Relaxed structures: amorphous Ge49Sb20Se31

A learned potential made each cell by melting and quenching, and DFT then relaxed it at 0 K.

A cell of the glass, with its volume free (Ge49Sb20Se31), relaxed in r2SCAN+rVV10:
100
Lattice="13.8335 0 0 0 13.8335 0 0 0 13.8335" pbc="T T T"
Ge 10.686 1.312 0.027
Ge 4.665 1.929 0.244
Ge 8.523 0.164 0.318
Se 10.347 3.612 0.536
Ge 0.801 0.785 0.584
Ge 13.236 5.209 0.674
Ge 8.005 4.114 0.818
Se 1.709 6.265 0.771
Sb 4.898 11.782 0.813
Ge 9.213 11.67 0.898
Se 9.325 7.806 1.262
Se 5.862 6.865 1.428
Ge 12.411 0.361 1.663
Sb 6.939 1.842 1.734
Ge 2.857 1.408 1.821
Ge 11.634 7.275 1.904
Ge 11.495 11.847 1.891
Se 12.626 9.668 2.387
Ge 8.011 6.064 2.487
Sb 7.462 10.512 2.608
Se 1.263 11.994 2.718
Ge 3.439 13.031 2.719
Se 13.468 3.177 3.207
Ge 4.933 6.12 3.424
Se 5.386 3.703 3.618
Se 7.01 12.909 3.708
Se 9.616 1.977 3.826
Ge 2.977 2.955 3.773
Se 10.951 6.278 4.037
Se 3.463 9.372 3.958
Ge 12.094 1.362 4.06
Ge 2.749 5.371 4.322
Ge 10.755 12.041 4.283
Se 0.797 6.718 4.396
Se 9.441 10.011 4.356
Ge 12.894 5.083 4.552
Ge 1.395 10.468 4.591
Ge 9.001 13.703 4.777
Ge 12.899 9.35 5.026
Sb 4.306 13.145 5.266
Ge 0.643 0.093 5.572
Ge 5.784 6.941 5.588
Se 8.056 7.433 5.825
Sb 2.845 1.691 6.088
Ge 4.455 8.9 6.085
Se 12.177 11.546 6.077
Sb 8.553 4.045 6.411
Se 2.14 12.004 6.389
Sb 5.991 2.591 6.549
Ge 11.883 1.798 6.595
Ge 12.667 4.115 6.742
Sb 4.324 5.019 6.71
Se 5.794 10.754 6.705
Sb 8.233 9.844 6.849
Se 8.4 13.772 7.112
Se 1.107 4.006 7.465
Ge 9.676 1.917 7.632
Se 13.43 0.507 7.78
Se 2.848 8.499 7.805
Sb 12.881 7.991 8.198
Ge 12.003 5.527 8.597
Se 7.934 5.227 8.676
Ge 3.519 6.424 8.866
Se 5.198 13.62 8.902
Ge 5.73 2.127 9.207
Sb 10.582 9.332 9.2
Sb 0.721 11.033 9.311
Se 6.689 8.466 9.406
Ge 0.111 4.421 9.713
Ge 9.991 5.045 9.849
Sb 11.785 11.892 9.806
Ge 9.739 2.595 10.033
Se 3.728 3.054 10.222
Ge 1.568 6.261 10.455
Ge 5.525 6.652 10.457
Ge 0.406 8.543 10.467
Sb 8.367 11.997 10.455
Ge 1.249 13.52 10.51
Sb 3.56 10.646 10.7
Ge 3.703 13.296 10.745
Ge 13.83 2.083 10.855
Ge 6.265 10.325 10.922
Ge 7.473 2.302 10.956
Se 11.364 1.254 11.341
Ge 10.625 8.707 11.762
Ge 7.334 0.079 12.044
Sb 6.856 4.634 12.189
Se 12.569 5.781 12.163
Sb 9.962 6.166 12.284
Se 4.31 7.653 12.303
Ge 4.341 3.798 12.477
Ge 2.782 5.78 12.558
Ge 9.052 10.444 12.586
Sb 12.383 11.715 12.715
Ge 1.058 12.689 12.829
Ge 4.997 13.719 12.79
Sb 13.038 8.92 12.872
Se 6.99 9.265 12.988
Se 0.612 2.828 13.117
Sb 2.591 10.528 13.443

A cell of the glass, with its volume free (Ge49Sb20Se31), relaxed in r2SCAN+rVV10:
100
Lattice="13.8336 0 0 0 13.8336 0 0 0 13.8336" pbc="T T T"
Se 5.107 12.929 0.052
Sb 0.652 8.211 0.3
Se 2.248 2.321 0.485
Ge 1.363 4.612 0.602
Ge 13.532 10.683 0.56
Ge 11.468 2.4 0.723
Ge 9.476 3.927 0.88
Se 9.428 11.217 0.928
Se 11.821 0.001 1.136
Se 11.372 7.92 1.281
Se 5.681 3.401 1.472
Se 8.258 0.278 1.84
Ge 5.681 5.934 1.8
Se 12.866 4 1.939
Se 1.807 13.387 2.117
Ge 9.087 7.131 2.388
Ge 4.418 13.125 2.394
Sb 3.965 10.399 2.799
Ge 8.97 2.371 2.939
Ge 10.244 12.824 2.899
Ge 4.071 2.144 2.992
Se 13.118 10.929 2.96
Se 3.71 6.643 3.235
Se 8.87 9.326 3.574
Ge 11.84 8.654 3.7
Se 7.127 5.692 3.805
Se 0.222 7.119 3.76
Sb 2.056 3.958 3.956
Sb 1.677 11.494 4.058
Ge 12.773 3.128 4.218
Se 7.109 12.122 4.241
Se 10.874 1.574 4.349
Se 10.656 5.863 4.501
Se 0.741 1.669 4.63
Ge 5.335 10.73 5.041
Ge 7.74 1.952 5.115
Ge 5.302 6.614 5.053
Se 5.495 2.786 5.177
Ge 1.449 8.74 5.223
Ge 12.961 5.491 5.306
Ge 8.53 8.837 5.883
Ge 6.107 8.693 6.086
Ge 7.758 13.491 6.086
Ge 9.633 6.725 6.489
Ge 2.424 3.941 6.607
Se 4.147 12.126 6.57
Se 13.275 8.999 6.745
Sb 12.398 12.692 6.694
Sb 3.741 1.671 7.046
Se 7.746 5.342 7.022
Ge 4.064 5.68 6.97
Ge 8.649 3.139 7.077
Se 2.498 7.55 7.141
Ge 9.811 12.815 7.376
Se 10.951 3.419 7.571
Ge 13.376 6.454 7.635
Ge 9.217 10.418 7.694
Sb 13.285 1.316 8.131
Ge 0.437 4.134 8.085
Sb 6.038 13.071 8.147
Ge 5.594 8.949 8.438
Ge 11.085 6.915 8.469
Ge 12.814 10.696 8.493
Se 1.795 0.32 8.965
Ge 7.159 10.728 8.985
Ge 5.29 2.753 9.059
Sb 3.161 9.891 9.065
Ge 7.743 2.224 9.159
Ge 5.088 5.322 9.2
Ge 10.841 9.307 9.18
Sb 7.08 7.071 9.6
Sb 9.194 0.02 9.865
Sb 10.879 4.709 9.957
Ge 1.483 4.13 10.311
Ge 11.765 0.864 10.408
Ge 3.217 5.822 10.708
Sb 0.422 11.235 10.7
Se 4.113 11.818 10.672
Ge 2.186 1.807 10.86
Sb 8.13 4.224 10.905
Ge 2.627 8.204 11.058
Se 4.59 1.687 11.181
Se 11.902 12.36 11.239
Sb 13.768 8.351 11.324
Ge 10.048 9.327 11.558
Sb 7.694 10.721 11.639
Sb 6.165 8.331 12.016
Se 9.972 6.994 12.107
Sb 13.534 4.737 12.172
Ge 12.641 2.226 12.382
Ge 5.598 3.757 12.741
Ge 0.915 1.015 12.832
Se 8.577 2.516 12.857
Se 3.762 5.41 13.009
Ge 3.473 11.469 12.953
Sb 3.467 8.844 13.562
Ge 9.685 13.457 13.561
Sb 7.77 6.735 13.736
Ge 11.228 9.974 13.747
Ge 1.301 12.5 13.708

A cell of the glass, with its volume free (Ge49Sb20Se31), relaxed in r2SCAN+rVV10:
100
Lattice="14.0256 0 0 0 14.0256 0 0 0 14.0256" pbc="T T T"
Ge 9.29 6.215 0.171
Sb 5.201 0.908 0.356
Se 5.661 4.63 0.436
Ge 12.336 3.816 0.614
Ge 6.31 8.36 0.576
Ge 13.381 7.451 0.693
Se 7.795 10.238 0.659
Sb 12.76 13.419 0.662
Se 1.344 5.831 0.754
Sb 3.721 8.703 0.823
Ge 0.553 11.576 1.114
Ge 8.975 2.505 1.358
Ge 11.43 5.977 1.384
Ge 4.382 12.62 1.462
Sb 7.681 0.171 1.616
Ge 7.715 6.893 1.942
Ge 13.512 9.614 2.147
Se 13.607 2.857 2.381
Ge 2.198 12.504 2.644
Se 11.848 10.864 3.376
Sb 5.591 11.193 3.416
Sb 4.703 3.195 3.522
Ge 9.616 3.728 3.469
Ge 6.204 5.495 3.453
Se 9.066 8.042 3.512
Ge 10.496 6.08 3.741
Se 4.235 6.938 3.682
Se 1.255 0.354 3.789
Ge 6.522 1.197 3.809
Ge 11.877 2.777 4.001
Se 1.14 9.098 4.103
Se 11.457 0.433 4.211
Sb 2.971 11.099 4.751
Ge 8.297 2.359 5.067
Ge 11.559 9.148 5.092
Sb 5.689 13.216 5.444
Sb 12.719 6.396 5.501
Se 1.406 3.228 5.652
Se 7.048 6.019 5.714
Sb 2.759 0.212 5.941
Ge 9.817 0.622 5.897
Ge 4.945 7.175 5.935
Ge 13.078 3.748 5.958
Ge 13.756 9.918 5.999
Sb 8.689 12.255 6.07
Se 4.764 2.811 6.189
Sb 13.228 12.529 6.436
Se 5.292 9.374 6.666
Ge 10.238 10.116 7.035
Sb 7.185 3.434 7.224
Ge 0.869 6.86 7.325
Ge 2.9 3.892 7.473
Ge 3.27 6.319 7.482
Sb 11.419 7.153 8.028
Se 0.793 9.17 8
Se 10.399 1.693 8.101
Ge 12.63 2.783 8.146
Se 9.126 5.86 8.243
Sb 1.367 12.992 8.212
Se 11.734 11.529 8.41
Ge 6.722 1.051 8.568
Ge 8.249 9.675 8.698
Sb 7.889 12.548 8.775
Ge 5.739 8.781 9.065
Ge 0.508 1.448 9.175
Ge 12.519 5.038 9.241
Se 0.754 5.709 9.548
Sb 4.296 0.462 9.552
Se 3.797 7.198 9.604
Se 4.685 10.923 9.782
Sb 2.75 2.839 9.939
Sb 10.022 13.885 10.279
Se 5.801 4.425 10.592
Ge 9.248 5.349 10.599
Ge 11.997 10.225 10.733
Ge 7.773 1.213 10.803
Ge 9.522 9.503 10.867
Se 13.125 1.553 11.193
Se 11.502 5.134 11.397
Ge 7.828 3.544 11.494
Se 1.877 13.164 11.722
Ge 5.743 0.112 11.83
Se 1.13 9.322 11.823
Ge 5.736 11.638 11.798
Ge 8.895 7.352 11.998
Se 6.455 7.763 12.215
Ge 12.926 8.237 12.329
Ge 4.861 5.743 12.401
Ge 8.031 10.844 12.359
Ge 2.568 7.19 12.797
Ge 11.668 11.808 12.757
Ge 0.403 0.545 12.927
Sb 0.356 4.18 12.91
Se 9.378 12.807 12.874
Ge 1.853 11.209 13.101
Ge 4.206 10.992 13.646
Se 1.863 2.249 13.809
Se 10.774 2.193 13.799
Ge 7.959 4.135 13.877
Se 11.508 9.673 13.926

A cell of the glass, with its volume free (Ge49Sb20Se31), relaxed in r2SCAN+rVV10:
100
Lattice="13.9619 0 0 0 13.9619 0 0 0 13.9619" pbc="T T T"
Ge 12.116 11.86 0.019
Ge 5.381 10.939 0.068
Ge 9.092 6.048 0.319
Se 3.642 4.443 0.633
Ge 11.551 6.356 0.647
Ge 10.868 2.674 0.908
Ge 1.409 5.296 0.935
Ge 4.174 12.847 1.026
Se 13.53 0.427 1.259
Ge 5.858 7.488 1.34
Ge 13.234 9.972 1.352
Se 2.139 11.899 1.924
Ge 12.15 4.398 2.098
Se 8.108 7.268 2.116
Se 11.406 8.379 2.065
Ge 10.782 12.288 2.097
Ge 5.456 9.719 2.168
Sb 7.388 0.571 2.25
Ge 11.323 0.725 2.356
Ge 8.373 11.959 2.377
Sb 1.823 7.642 2.5
Sb 0.625 3.36 2.575
Se 6.912 3.932 3.039
Sb 4.258 6.085 2.958
Ge 3.198 10.06 3.059
Ge 5.152 13.503 3.202
Ge 7.472 10.016 3.716
Se 13.94 10.242 3.683
Sb 10.577 5.163 4.085
Ge 11.868 7.525 4.411
Ge 4.956 3.778 4.454
Sb 11.89 11.642 4.524
Ge 0.312 7.042 4.622
Sb 7.964 2.111 4.665
Ge 5.896 11.66 4.693
Sb 3.435 0.774 4.85
Ge 11.729 1.276 4.789
Ge 0.494 4.619 4.948
Se 13.502 13.66 5.018
Se 5.447 7.603 5.121
Ge 3.703 10.701 5.391
Se 9.701 13.827 5.502
Sb 12.095 3.725 6.121
Ge 5.985 5.451 6.198
Se 2.416 4.937 6.391
Sb 5.667 1.563 6.46
Se 8.334 5.963 6.49
Ge 1.772 7.269 6.64
Ge 11.33 8.697 6.586
Sb 8.845 9.852 6.622
Ge 3.891 8.639 6.714
Ge 6.556 12.955 6.718
Sb 2.705 12.663 6.848
Ge 9.148 3.666 6.872
Sb 13.455 10.066 7.541
Se 11.702 6.585 7.694
Sb 9.038 12.568 7.796
Ge 13.207 1.554 8.165
Se 1.597 2.156 8.197
Se 4.874 12.333 8.326
Se 5.038 5.809 8.49
Se 7.688 2.983 8.723
Sb 0.174 7.618 8.815
Ge 7.578 8.797 8.822
Ge 5.084 8.291 8.935
Se 13.852 13.224 9.091
Se 1.995 9.671 9.819
Ge 6.958 4.938 9.89
Sb 8.96 6.741 9.919
Sb 12.236 11.317 9.898
Se 12.525 3.154 9.988
Ge 2.211 12.992 10.242
Se 4.517 2.112 10.354
Ge 2.032 1.543 10.479
Se 7.583 10.62 10.487
Sb 9.937 1.691 10.618
Se 2.348 5.66 11.048
Ge 0.386 10.483 11.407
Ge 5.134 13.894 11.53
Ge 5.829 3.674 11.749
Ge 0.134 2.734 11.777
Se 9.836 3.989 11.809
Sb 4.402 9.611 11.83
Se 7.604 0.648 12.065
Se 11.229 0.013 12.172
Sb 12.696 6.926 12.258
Ge 4.271 5.4 12.436
Ge 8.068 7.279 12.382
Se 1.391 12.356 12.439
Ge 8.605 9.711 12.526
Ge 0.594 5.049 12.565
Ge 5.647 7.406 12.824
Se 10.923 9.854 12.752
Ge 0.353 8.846 13.287
Ge 12.531 1.624 13.365
Se 3.753 0.713 13.542
Se 2.703 8.438 13.62
Ge 6.644 2.217 13.732
Se 7.748 11.62 13.879
Ge 8.769 3.595 13.951

A cell of the glass, with its volume free (Ge49Sb20Se31), relaxed in r2SCAN+rVV10:
100
Lattice="13.9088 0 0 0 13.9088 0 0 0 13.9088" pbc="T T T"
Se 12.578 8.732 0.086
Se 1.759 9.914 0.345
Ge 11.572 13.742 0.299
Se 2.285 13.859 0.447
Sb 4.387 7.098 0.595
Ge 9.482 10.455 0.698
Ge 0.09 6.957 0.909
Ge 5.248 11.217 1.141
Se 12.977 1.637 1.159
Ge 4.752 13.831 1.228
Se 6.483 3.921 1.47
Se 12.091 5.549 1.469
Ge 0.871 12.057 1.512
Se 2.243 3.618 1.844
Sb 10.711 8.377 1.846
Ge 7.367 10.161 1.848
Ge 10.266 12.463 1.987
Se 6.812 7.732 2.099
Sb 2.213 8.117 2.315
Sb 7.988 13.889 2.334
Sb 8.791 4.581 2.467
Ge 1.635 1.38 2.62
Se 4.32 10.207 3.124
Ge 11.856 2.278 3.195
Sb 12.072 10.592 3.205
Ge 9.413 2.077 3.281
Ge 2.689 11.971 3.529
Se 4.045 0.136 3.593
Ge 12.483 4.635 3.613
Sb 1.329 4.891 3.975
Ge 7.818 10.206 4.29
Se 4.174 6.051 4.426
Sb 13.806 8.651 4.666
Se 13.397 13.048 4.722
Sb 6.711 7.723 4.823
Ge 8.407 5.491 4.966
Ge 12.964 1.433 5.211
Ge 10.932 5.549 5.399
Sb 10.227 10.294 5.365
Sb 6.205 11.998 5.448
Ge 9.042 1.787 5.726
Sb 1.453 2.551 5.744
Se 2.627 10.922 5.713
Sb 4.979 3.29 5.888
Ge 11.551 7.901 5.87
Ge 7.614 3.651 6.43
Ge 8.136 13.513 6.533
Ge 3.518 6.712 6.634
Se 1.092 6.525 6.73
Ge 11.293 1.875 6.974
Ge 10.375 12.485 7.017
Ge 13.834 9.76 7.06
Sb 13.387 12.39 7.292
Se 4.587 1.19 7.385
Ge 11.807 4.3 7.401
Se 6.302 10.102 7.435
Ge 0.59 4.322 7.61
Ge 3.875 9.022 7.66
Sb 2.356 12.708 7.713
Ge 4.294 4.818 8.068
Se 12.175 8.376 8.145
Ge 6.631 0.502 8.324
Se 7.29 7.223 8.264
Ge 1.824 10.229 8.558
Ge 8.174 3.846 8.811
Ge 10.231 5.134 9.101
Ge 11.815 1.016 9.328
Ge 9.531 7.592 9.277
Ge 9.5 11.979 9.301
Se 2.358 4.105 9.351
Ge 6.399 5.358 9.471
Ge 7.137 11.205 9.487
Se 5.48 12.854 9.769
Se 4.321 7.998 9.892
Ge 7.747 1.794 10.003
Ge 1.928 7.075 10.204
Se 1.616 0.311 10.283
Ge 9.699 0.361 10.315
Sb 13.318 12.823 10.367
Se 12.93 2.599 10.736
Se 10.714 10.458 10.723
Se 1.289 9.77 10.866
Ge 11.313 4.317 11.113
Ge 3.787 10.245 11.073
Se 12.801 6.177 11.418
Se 6.849 9.989 11.515
Se 4.151 1.973 11.858
Se 9.182 7.124 11.918
Ge 3.4 13.51 11.902
Sb 6.618 6.337 12.035
Ge 6.493 1.862 12.142
Se 2.862 6.074 12.314
Ge 9.104 9.642 12.276
Ge 9.951 0.85 12.685
Ge 7.35 3.955 13.097
Sb 0.552 4.99 13.073
Se 13.079 12.299 13.072
Sb 10 3.455 13.324
Sb 7.638 13.687 13.392
Ge 4.106 9.622 13.507

A cell of the glass, with its volume free (Ge49Sb20Se31), relaxed in r2SCAN+rVV10:
100
Lattice="13.9331 0 0 0 13.9331 0 0 0 13.9331" pbc="T T T"
Ge 13.879 1.661 0.049
Se 11.564 2.35 0.025
Ge 13.079 6.981 0.046
Sb 7.894 1.845 0.447
Sb 8.304 11.399 0.47
Se 2.957 11.426 0.583
Ge 6.577 13.43 0.586
Se 2.828 4.617 0.652
Sb 10.971 8.487 0.763
Ge 12.367 11.793 0.759
Se 4.645 8.215 1.106
Se 3.328 1.278 1.314
Ge 5.659 3.572 1.332
Ge 13.896 13.545 1.427
Ge 10.263 12.807 1.574
Ge 1.477 2.875 1.654
Sb 10.246 1.514 2.132
Se 7.161 5.625 2.133
Sb 2.151 6.901 2.103
Se 12.753 9.894 2.121
Ge 2.277 13.13 2.056
Se 13.479 5.995 2.263
Ge 4.041 10.295 2.429
Ge 11.055 6.821 2.881
Ge 6.012 7.644 2.979
Ge 10.778 4.389 3.074
Sb 5.839 13.624 3.197
Se 12.99 0.786 3.335
Se 7.676 9.38 3.282
Ge 5.933 2.37 3.62
Se 1.889 9.418 3.571
Se 10.03 12.197 3.918
Ge 8.584 4.908 4.038
Ge 0.621 3.129 4.09
Ge 3.351 13.228 4.292
Se 1.768 5.318 4.819
Se 7.896 2.786 4.921
Sb 7.037 11.476 4.86
Ge 11.867 13.32 4.929
Sb 10.53 8.41 5.051
Ge 2.247 1.488 5.188
Ge 4.995 7.107 5.184
Ge 3.392 9.06 5.388
Ge 4.383 2.584 5.478
Ge 4.456 11.266 5.479
Sb 12.088 4.486 5.579
Ge 3.884 4.961 5.773
Sb 13.075 7.256 5.798
Ge 8.717 6.559 5.861
Sb 13.489 11.508 5.924
Se 11.249 1.262 6.321
Se 6.71 7.578 6.773
Se 6.605 13.811 7.198
Ge 10.083 5.073 7.291
Se 2.14 9.499 7.352
Ge 1.416 1.357 7.548
Ge 5.252 1.816 7.648
Sb 11.318 10.529 7.597
Ge 5.079 11.975 7.762
Ge 0.136 13.211 7.871
Sb 9.073 2.802 8.272
Ge 11.946 0.287 8.432
Sb 13.876 3.519 8.434
Sb 3.895 5.486 8.399
Ge 2.139 7.458 8.637
Sb 6.499 3.937 8.658
Sb 13.295 7.145 8.687
Se 6.627 10.412 8.654
Se 10.191 12.63 8.675
Ge 3.357 1.146 9.094
Ge 10.718 6.34 9.284
Se 9.117 8.048 9.378
Ge 13.256 9.816 9.352
Ge 3.428 12.634 9.451
Ge 1.087 11.717 9.573
Ge 1.996 4.415 10.013
Ge 12.429 1.973 10.188
Ge 5.42 7.474 10.373
Se 2.95 8.373 10.727
Se 6.771 0.745 10.824
Ge 10.133 2.852 10.776
Ge 6.784 11.2 10.941
Sb 3.238 2.447 11.409
Sb 6.123 3.443 11.475
Ge 10.705 5.193 11.502
Se 4.424 11.887 11.538
Ge 0.563 1.245 11.551
Se 12.485 9.535 11.596
Ge 9.214 8.741 11.78
Sb 9.338 12.158 11.794
Se 0.761 12.634 11.868
Ge 8.888 0.99 12.017
Ge 2.435 6.143 12.069
Se 6.673 9.076 12.11
Se 13.044 5.345 12.207
Ge 12.233 11.89 12.188
Se 4.983 5.942 12.307
Ge 4.99 0.188 12.63
Se 9.216 6.375 12.865
Se 1.232 8.151 13.802
